Relaxed structures: F-43m BeS(110) on Pnma Sr3SiO(100)

4 cells of BeS(110) on 1 of Sr3SiO(100), with [1-10] along [001]; the film is strained by +3.5% and +3.4% in the plane and −1.2% along its normal. The learned potential PET-MAD placed the film on the substrate, for up to three pairs of terminations. DFT then relaxed up to 6 Å on each side of the interface, with the rest of the substrate held and the rest of the film rigid, and the same atoms of each slab alone.

The interface (44 Be, 14 O, 44 S, 14 Si and 42 Sr atoms), relaxed in r2SCAN+rVV10:
158
Lattice="7.1204 0 0 0 10.0566 0 0 0 57.6" pbc="T T F"
Sr 1.285 0.062 7.237
Sr 1.285 4.967 7.236
Sr 3.932 2.515 8.307
O 3.379 0.053 8.528
O 3.379 4.97 8.526
Sr 3.501 7.544 8.553
Si 0.223 7.542 8.669
Si 0.118 2.514 8.783
Sr 5.576 5.193 9.974
Sr 5.574 9.891 9.975
Sr 2.043 0.248 10.589
Sr 2.043 4.779 10.589
Si 3.635 7.543 11.941
O 7.112 0.012 12.085
Sr 6.735 2.515 12.072
O 7.113 5.014 12.084
Sr 0.329 7.543 12.056
Si 3.574 2.515 12.245
Sr 5.162 5.318 13.661
Sr 5.162 9.767 13.661
Sr 1.602 0.29 14.015
Sr 1.602 4.738 14.015
Si 7.096 7.543 15.498
O 3.56 0 15.615
Sr 3.958 2.514 15.57
O 3.56 5.028 15.615
Si 0.025 2.514 15.732
Sr 3.163 7.543 15.659
Sr 5.519 5.318 17.215
Sr 5.519 9.767 17.215
Sr 1.958 0.29 17.568
Sr 1.958 4.738 17.568
Sr 6.723 2.514 19.124
Si 3.585 7.543 19.051
O 0 0 19.168
O 0 5.028 19.168
Sr 0.398 7.543 19.213
Si 3.535 2.514 19.285
Sr 5.162 5.318 20.768
Sr 5.162 9.767 20.768
Sr 1.602 0.29 21.122
Sr 1.602 4.738 21.122
Si 7.096 7.543 22.605
O 3.56 0 22.722
Sr 3.958 2.514 22.678
O 3.56 5.028 22.722
Si 0.025 2.514 22.839
Sr 3.163 7.543 22.766
Sr 5.519 5.318 24.322
Sr 5.519 9.767 24.322
Sr 1.958 0.29 24.675
Sr 1.958 4.738 24.675
Si 3.538 7.599 26.132
O 0.04 0.022 26.274
Sr 6.801 2.545 26.254
O 0.024 5.061 26.259
Sr 0.36 7.565 26.252
Si 3.518 2.541 26.46
Sr 5.117 5.378 27.806
Sr 5.173 9.826 27.87
Sr 1.682 0.154 28.291
Sr 1.637 5.01 28.36
Si 6.948 2.53 29.511
Si 6.994 7.582 29.565
O 3.754 5.168 29.813
O 3.8 0.057 29.876
Sr 3.657 2.574 29.939
Sr 3.218 7.679 30.18
Sr 5.692 5.185 31.262
Be 0.568 2.834 31.377
Sr 5.911 10.034 31.369
S 4.323 3.226 33.087
S 4.351 8.192 33.209
S 0.851 3.205 33.267
S 0.855 8.348 33.256
Be 2.643 2.344 33.625
Be 6.221 7.368 33.642
Be 2.547 7.34 33.748
Be 4.361 4.406 34.795
S 6.151 0.649 34.87
S 2.614 0.719 34.921
Be 0.8 4.517 34.897
S 2.587 5.721 34.939
S 6.148 5.722 34.855
Be 0.781 9.582 34.975
Be 4.421 9.582 34.975
Be 6.15 1.928 36.534
Be 2.609 2 36.627
S 0.81 3.227 36.594
S 4.387 3.228 36.583
Be 6.154 7.019 36.642
S 0.823 8.235 36.64
S 4.366 8.232 36.623
Be 2.592 7.006 36.658
S 2.598 0.7 38.305
S 6.158 0.7 38.305
Be 0.817 4.488 38.305
Be 4.377 4.488 38.305
S 2.598 5.728 38.305
S 6.158 5.728 38.305
Be 0.817 9.516 38.305
Be 4.377 9.516 38.305
Be 2.597 1.974 40.004
Be 6.157 1.974 40.004
S 0.818 3.214 40.004
S 4.378 3.214 40.004
Be 2.597 7.002 40.004
Be 6.157 7.002 40.004
S 0.818 8.242 40.004
S 4.378 8.242 40.004
S 2.598 0.7 41.703
S 6.158 0.7 41.703
Be 0.817 4.488 41.703
Be 4.377 4.488 41.703
S 2.598 5.728 41.703
S 6.158 5.728 41.703
Be 0.817 9.516 41.703
Be 4.377 9.516 41.703
Be 2.597 1.974 43.403
Be 6.157 1.974 43.403
S 0.818 3.214 43.403
S 4.378 3.214 43.403
Be 2.597 7.002 43.403
Be 6.157 7.002 43.403
S 0.818 8.242 43.403
S 4.378 8.242 43.403
S 2.598 0.7 45.102
S 6.158 0.7 45.102
Be 0.817 4.488 45.102
Be 4.377 4.488 45.102
S 2.598 5.728 45.102
S 6.158 5.728 45.102
Be 0.817 9.516 45.102
Be 4.377 9.516 45.102
Be 2.598 1.98 46.773
Be 6.159 1.98 46.773
S 0.819 3.224 46.794
S 4.379 3.224 46.794
Be 2.598 7.008 46.773
Be 6.159 7.008 46.773
S 0.819 8.252 46.794
S 4.379 8.252 46.794
S 2.597 0.698 48.495
S 6.157 0.698 48.495
Be 0.817 4.493 48.529
Be 4.377 4.493 48.529
S 2.597 5.727 48.495
S 6.157 5.727 48.495
Be 0.817 9.521 48.529
Be 4.377 9.521 48.529
Be 2.597 2.329 49.753
Be 6.157 2.329 49.753
Be 2.597 7.357 49.753
Be 6.157 7.357 49.753
S 0.818 3.252 50.221
S 4.378 3.252 50.221
S 0.818 8.28 50.221
S 4.378 8.28 50.221

The strained slab of F-43m BeS(110) alone (44 Be and 44 S atoms), relaxed in r2SCAN+rVV10:
88
Lattice="7.1204 0 0 0 10.0566 0 0 0 30.24" pbc="T T F"
S 0.867 3.429 6.596
S 4.427 3.429 6.596
S 0.867 8.457 6.595
S 4.427 8.457 6.596
Be 2.647 2.497 7.04
Be 6.207 2.498 7.04
Be 2.647 7.526 7.039
Be 6.207 7.526 7.04
S 2.647 0.888 8.319
S 6.207 0.888 8.319
Be 0.867 4.682 8.277
Be 4.427 4.682 8.277
S 2.647 5.916 8.319
S 6.207 5.917 8.319
Be 0.866 9.71 8.276
Be 4.427 9.71 8.276
Be 2.647 2.169 10.042
Be 6.207 2.169 10.042
S 0.867 3.418 10.026
S 4.426 3.418 10.025
Be 2.647 7.197 10.042
Be 6.207 7.197 10.042
S 0.867 8.446 10.025
S 4.426 8.446 10.025
S 2.647 0.892 11.721
S 6.207 0.892 11.721
Be 0.866 4.681 11.721
Be 4.426 4.681 11.721
S 2.647 5.921 11.721
S 6.207 5.921 11.721
Be 0.866 9.709 11.721
Be 4.426 9.709 11.721
Be 2.646 2.166 13.42
Be 6.206 2.166 13.42
S 0.867 3.406 13.42
S 4.427 3.406 13.42
Be 2.646 7.195 13.42
Be 6.206 7.195 13.42
S 0.867 8.435 13.42
S 4.427 8.435 13.42
S 2.647 0.892 15.12
S 6.207 0.892 15.12
Be 0.866 4.681 15.12
Be 4.426 4.681 15.12
S 2.647 5.921 15.12
S 6.207 5.921 15.12
Be 0.866 9.709 15.12
Be 4.426 9.709 15.12
Be 2.646 2.166 16.819
Be 6.206 2.166 16.819
S 0.867 3.406 16.819
S 4.427 3.406 16.819
Be 2.646 7.195 16.819
Be 6.206 7.195 16.819
S 0.867 8.435 16.819
S 4.427 8.435 16.819
S 2.647 0.892 18.518
S 6.207 0.892 18.518
Be 0.866 4.681 18.518
Be 4.426 4.681 18.518
S 2.647 5.921 18.518
S 6.207 5.921 18.518
Be 0.866 9.709 18.518
Be 4.426 9.709 18.518
Be 2.647 2.172 20.19
Be 6.208 2.172 20.19
S 0.868 3.417 20.211
S 4.428 3.417 20.211
Be 2.647 7.201 20.19
Be 6.208 7.201 20.19
S 0.868 8.445 20.211
S 4.428 8.445 20.211
S 2.646 0.891 21.911
S 6.207 0.891 21.911
Be 0.866 4.685 21.946
Be 4.426 4.685 21.946
S 2.646 5.919 21.911
S 6.207 5.919 21.911
Be 0.866 9.714 21.946
Be 4.426 9.714 21.946
Be 2.646 2.522 23.169
Be 6.206 2.522 23.169
Be 2.646 7.55 23.169
Be 6.206 7.55 23.169
S 0.867 3.444 23.637
S 4.427 3.444 23.637
S 0.867 8.473 23.637
S 4.427 8.473 23.637
